Relaxed crystal structures

CsAgCl2 (P4/mmm), relaxed in r2SCAN:
{"group": "P4/mmm", "cell": {"a": 4.383, "c": 8.226}, "sites": [["Cs", "1d", 0.5, 0.5, 0.5], ["Ag", "1a", 0, 0, 0], ["Cl", "2g", 0, 0, 0.2838]]}

CsAgCl2 (I-4m2), relaxed in r2SCAN:
{"group": "I-4m2", "cell": {"a": 4.229, "c": 13.786}, "sites": [["Cs", "2a", 0, 0, 0], ["Ag", "2c", 0, 0.5, 0.25], ["Cl", "4e", 0, 0, 0.3602]]}

CsAgCl2 (I-4m2), relaxed in HSE06:
{"group": "I-4m2", "cell": {"a": 4.255, "c": 14.003}, "sites": [["Cs", "2a", 0, 0, 0], ["Ag", "2c", 0, 0.5, 0.25], ["Cl", "4e", 0, 0, 0.3605]]}

CsAgCl2 (P4/nmm), relaxed in HSE06:
{"group": "P4/nmm", "origin": 2, "cell": {"a": 5.115, "c": 9.999}, "sites": [["Cs", "2c", 0.25, 0.25, 0.6989], ["Ag", "2c", 0.25, 0.25, 0.0973], ["Cl", "2a", 0.75, 0.25, 0], ["Cl", "2c", 0.25, 0.25, 0.3514]]}

CsAgCl2 (Cccm), relaxed in r2SCAN:
{"group": "Cccm", "cell": {"a": 6.11, "b": 13.947, "c": 6.08}, "sites": [["Cs", "4f", 0.25, 0.75, 0], ["Ag", "4a", 0, 0, 0.25], ["Cl", "8l", 0.2342, 0.1141, 0]]}

CsAgCl2 (Cmme), relaxed in r2SCAN:
{"group": "Cmme", "cell": {"a": 6.086, "b": 13.951, "c": 6.115}, "sites": [["Ag", "4a", 0.25, 0, 0], ["Cs", "4g", 0, 0.25, 0.736], ["Cl", "8m", 0, 0.1151, 0.2302]]}

CsAgCl2 (P2/m), relaxed in r2SCAN:
{"group": "P2/m", "cell": {"a": 4.118, "b": 4.404, "c": 7.552, "beta": 98.44}, "sites": [["Ag", "1a", 0, 0, 0], ["Cs", "1f", 0, 0.5, 0.5], ["Cl", "2m", 0.4318, 0, 0.2491]]}
